Relaxed structures: Cmc21 Ag2GeS3(110) on P42/mnm MgTa2O6(100)

2 cells of Ag2GeS3(110) on 2 of MgTa2O6(100), with [1-1-2] along [001]; the film is strained by +2.5% and −3.9% in the plane and +1.1% along its normal. The learned potential PET-MAD placed the film on the substrate, for up to three pairs of terminations. DFT then relaxed up to 6 Å on each side of the interface, with the rest of the substrate held and the rest of the film rigid, and the same atoms of each slab alone.

The interface (32 Ag, 16 Ge, 16 Mg, 96 O, 48 S and 32 Ta atoms), relaxed in r2SCAN+rVV10:
240
Lattice="0 9.1756 0 -9.4115 0 0 0 0 56" pbc="T T F"
O -6.583 2.908 6.682
O -1.877 2.908 6.682
O -6.588 6.266 6.678
O -1.882 6.266 6.678
O -6.279 0 6.815
O -1.573 0 6.815
Mg -7.057 4.588 7.657
Mg -2.352 4.588 7.657
Ta -6.952 1.528 7.787
Ta -2.246 1.528 7.787
Ta -6.952 7.645 7.785
Ta -2.247 7.645 7.785
O -8.205 9.173 8.402
O -3.499 9.173 8.402
O -8.175 2.949 8.641
O -3.469 2.949 8.641
O -8.171 6.227 8.646
O -3.465 6.227 8.646
O -5.72 1.589 9.196
O -1.014 1.589 9.196
O -5.669 4.588 9.228
O -0.963 4.588 9.228
O -5.719 7.586 9.194
O -1.013 7.586 9.194
Mg -9.374 -0.001 10.072
Mg -4.668 -0.001 10.072
Ta -9.398 3.071 10.104
Ta -4.692 3.071 10.104
Ta -9.397 6.106 10.105
Ta -4.691 6.106 10.105
O -8.469 1.605 11.037
O -3.764 1.605 11.037
O -8.511 4.588 10.993
O -3.806 4.588 10.993
O -8.471 7.571 11.038
O -3.765 7.571 11.038
O -6.128 2.977 11.512
O -1.422 2.977 11.512
O -6.129 6.199 11.512
O -1.423 6.199 11.512
O -6.168 0 11.56
O -1.462 0 11.56
Ta -7.059 1.539 12.457
Ta -2.353 1.539 12.457
Mg -7.059 4.588 12.457
Mg -2.353 4.588 12.457
Ta -7.059 7.637 12.457
Ta -2.353 7.637 12.457
O -7.955 0 13.354
O -3.25 0 13.354
O -8.009 2.984 13.407
O -3.303 2.984 13.407
O -8.009 6.192 13.407
O -3.303 6.192 13.407
O -5.656 1.604 13.86
O -0.95 1.604 13.86
O -5.603 4.588 13.913
O -0.897 4.588 13.913
O -5.656 7.571 13.86
O -0.95 7.571 13.86
Mg -4.706 0 14.81
Mg 0 0 14.81
Ta -4.706 3.049 14.81
Ta 0 3.049 14.81
Ta -4.706 6.127 14.81
Ta 0 6.127 14.81
O -8.515 4.588 15.707
O -3.809 4.588 15.707
O -8.461 1.604 15.76
O -3.756 1.604 15.76
O -8.461 7.571 15.76
O -3.756 7.571 15.76
O -6.108 2.984 16.213
O -1.403 2.984 16.213
O -6.108 6.192 16.213
O -1.403 6.192 16.213
O -6.162 0 16.266
O -1.456 0 16.266
Ta -7.059 1.539 17.163
Ta -2.353 1.539 17.163
Mg -7.059 4.588 17.163
Mg -2.353 4.588 17.163
Ta -7.059 7.637 17.163
Ta -2.353 7.637 17.163
O -7.955 0 18.06
O -3.25 0 18.06
O -8.009 2.984 18.113
O -3.303 2.984 18.113
O -8.009 6.192 18.113
O -3.303 6.192 18.113
O -5.656 1.604 18.566
O -0.95 1.604 18.566
O -5.603 4.588 18.619
O -0.897 4.588 18.619
O -5.656 7.571 18.566
O -0.95 7.571 18.566
Mg -4.706 0 19.516
Mg 0 0 19.516
Ta -4.706 3.049 19.516
Ta 0 3.049 19.516
Ta -4.706 6.127 19.516
Ta 0 6.127 19.516
O -8.46 1.612 20.447
O -8.506 4.586 20.39
O -3.796 4.579 20.387
O -8.427 7.595 20.413
O -3.733 7.578 20.432
O -3.745 1.617 20.469
O -6.077 6.219 20.938
O -1.36 6.202 20.947
O -1.435 0.038 21.022
O -6.13 0.054 21.013
O -6.104 2.961 20.952
O -1.393 2.961 20.988
Mg -7.06 4.597 21.842
Mg -2.339 4.579 21.848
Ta -7.03 7.722 21.822
Ta -2.303 7.715 21.829
Ta -7.105 1.58 21.938
Ta -2.434 1.588 21.968
O -3.381 6.122 22.608
O -8.103 6.231 22.616
O -8.182 2.984 22.743
O -8.027 9.169 22.742
O -3.334 9.163 22.738
O -3.441 2.97 22.852
O -5.767 4.58 23.359
O -5.801 7.537 23.373
O -1.123 7.544 23.351
O -5.877 1.635 23.452
O -1.097 1.616 23.452
O -1.161 4.59 23.547
Ta -4.627 6.018 23.951
Ta -9.241 6.168 24.086
Ta -0.054 3.139 24.205
Mg -4.762 9.122 24.325
Ta -4.721 2.995 24.41
Mg -0.043 9.153 24.431
O -8.326 4.631 24.717
O -3.754 7.338 25.04
O -3.907 4.607 25.074
O -3.961 1.585 25.231
O -8.636 7.45 25.195
O -8.577 1.663 25.27
S -6.302 3.605 26.509
S -1.677 8.784 26.649
S -0.738 3.68 26.669
Ge -3.574 7.714 26.816
S -5.667 8.464 26.805
Ge -8.231 2.488 26.878
Ag -6.655 6.149 26.876
Ag -2.349 1.926 27.252
S -3.399 5.997 28.191
S -8.216 1.237 28.619
Ag -5.24 4.365 28.723
S -8.404 6.566 28.878
Ag -0.597 8.503 28.886
Ag -1.126 5.281 28.966
Ag -5.835 0.449 29.086
S -3.995 2.133 29.066
Ag -3.26 7.12 30.416
Ag -8.11 2.766 30.571
Ge -2.796 1.788 30.843
Ge -7.47 6.344 30.843
S -1.18 3.531 30.91
S -6.353 4.488 30.948
S -5.809 8.003 31.009
S -1.729 9.081 31.003
S -7.793 1.39 32.724
S -4.173 1.847 32.652
S -3.088 5.978 32.724
S -8.879 6.435 32.652
Ge -5.932 0.28 32.773
Ge -1.226 4.867 32.773
Ag -4.911 4.271 33.026
Ag -0.205 8.859 33.026
S -0.904 3.747 34.606
S -5.61 8.334 34.606
Ag -2.866 2.186 34.828
Ag -7.571 6.774 34.828
Ag -7.992 2.655 34.883
Ag -3.286 7.242 34.883
S -6.344 4.531 35.065
S -1.639 9.119 35.065
Ag -5.891 0.578 36.64
Ag -1.185 5.166 36.64
Ge -5.247 4.205 36.912
Ge -0.541 8.792 36.912
S -8.324 1.308 37.032
S -4.137 2.345 36.977
S -3.618 5.896 37.032
S -8.843 6.932 36.977
S -6.648 4.261 38.721
S -1.942 8.848 38.721
Ge -8.407 2.693 38.842
S -0.857 3.804 38.794
Ge -3.701 7.28 38.842
S -5.563 8.391 38.794
Ag -2.68 2.097 39.096
Ag -7.386 6.685 39.096
S -8.085 1.572 40.676
S -3.379 6.16 40.676
Ag -0.635 0.012 40.898
Ag -5.341 4.599 40.898
Ag -5.761 0.48 40.953
Ag -1.055 5.068 40.953
S -4.114 2.356 41.134
S -8.82 6.944 41.134
Ag -8.366 2.991 42.71
Ag -3.66 7.579 42.71
S -1.906 0.17 43.047
Ge -3.016 2.03 42.982
S -6.612 4.758 43.047
Ge -7.722 6.618 42.982
S -1.387 3.722 43.101
S -6.093 8.309 43.101
S -4.406 2.09 44.807
S -9.111 6.678 44.807
Ge -6.176 0.526 44.913
S -8.034 1.647 44.865
Ge -1.471 5.114 44.913
S -3.328 6.235 44.865
Ag -5.157 4.541 45.161
Ag -0.451 9.129 45.161
S -1.158 4.002 46.758
S -5.863 8.589 46.758
Ag -3.093 2.392 47.03
Ag -7.799 6.979 47.03
Ag -8.312 2.841 47.088
Ag -3.607 7.429 47.088
S -1.88 0.112 47.232
S -6.586 4.699 47.232
Ag -6.295 1.225 48.44
Ag -1.589 5.813 48.44
Ge -4.918 4.518 48.594
Ge -0.212 9.106 48.594
S -4.346 2.564 49.239
S -9.052 7.151 49.239
S -8.622 1.656 49.327
S -3.916 6.244 49.327

The strained slab of Cmc21 Ag2GeS3(110) alone (32 Ag, 16 Ge and 48 S atoms), relaxed in r2SCAN+rVV10:
96
Lattice="0 9.1756 0 -9.4115 0 0 0 0 36" pbc="T T F"
S -0.535 3.644 6.565
S -6.282 4.075 6.584
S -5.237 8.236 6.566
S -1.571 8.659 6.583
Ge -8.017 3.07 7.277
Ge -3.309 7.656 7.277
Ag -1.936 1.838 7.507
Ag -6.64 6.431 7.508
S -7.846 1.371 8.613
S -3.14 5.957 8.613
Ag -5.533 0.242 8.799
Ag -5.081 4.322 8.809
Ag -0.826 4.831 8.794
Ag -0.373 8.91 8.81
S -3.838 2.103 9.111
S -8.543 6.691 9.111
Ag -8.063 2.758 10.701
Ag -3.354 7.345 10.7
Ge -2.73 1.782 10.961
S -1.124 3.513 11.047
S -6.296 4.523 11.022
Ge -7.436 6.369 10.961
S -5.828 8.098 11.049
S -1.59 9.113 11.022
S -7.75 1.395 12.836
S -4.13 1.852 12.764
S -3.045 5.982 12.836
S -8.836 6.439 12.764
Ge -5.889 0.284 12.885
Ge -1.183 4.872 12.885
Ag -4.868 4.276 13.139
Ag -0.162 8.863 13.139
S -0.861 3.751 14.719
S -5.567 8.339 14.719
Ag -2.823 2.191 14.941
Ag -7.528 6.778 14.941
Ag -7.949 2.659 14.996
Ag -3.243 7.247 14.996
S -6.301 4.535 15.177
S -1.596 9.123 15.177
Ag -5.848 0.582 16.753
Ag -1.142 5.17 16.753
Ge -5.204 4.209 17.025
Ge -0.498 8.797 17.025
S -8.281 1.313 17.144
S -4.094 2.349 17.09
S -3.575 5.9 17.144
S -8.8 6.937 17.09
S -6.605 4.265 18.834
S -1.899 8.853 18.834
S -0.814 3.808 18.906
S -5.52 8.396 18.906
Ge -8.364 2.697 18.955
Ge -3.658 7.285 18.955
Ag -2.637 2.101 19.208
Ag -7.343 6.689 19.208
S -8.042 1.576 20.788
S -3.336 6.164 20.788
Ag -0.592 0.016 21.01
Ag -5.298 4.604 21.01
Ag -5.718 0.484 21.065
Ag -1.012 5.072 21.065
S -4.071 2.36 21.247
S -8.777 6.948 21.247
Ag -8.323 2.995 22.822
Ag -3.617 7.583 22.822
Ge -2.973 2.034 23.094
Ge -7.679 6.622 23.094
S -1.863 0.174 23.159
S -1.344 3.726 23.214
S -6.569 4.762 23.159
S -6.05 8.313 23.214
S -4.363 2.094 24.919
S -9.068 6.682 24.919
Ge -6.133 0.531 25.025
S -7.991 1.652 24.978
Ge -1.428 5.118 25.025
S -3.285 6.239 24.978
Ag -5.114 4.546 25.274
Ag -0.408 9.133 25.274
S -1.115 4.006 26.871
S -5.82 8.594 26.871
Ag -3.05 2.396 27.142
Ag -7.756 6.984 27.142
Ag -8.269 2.845 27.201
Ag -3.564 7.433 27.201
S -1.837 0.116 27.345
S -6.543 4.704 27.345
Ag -6.252 1.23 28.553
Ag -1.546 5.817 28.553
Ge -4.875 4.522 28.707
Ge -0.169 9.11 28.707
S -8.579 1.66 29.44
S -4.303 2.568 29.352
S -3.873 6.248 29.44
S -9.008 7.156 29.352
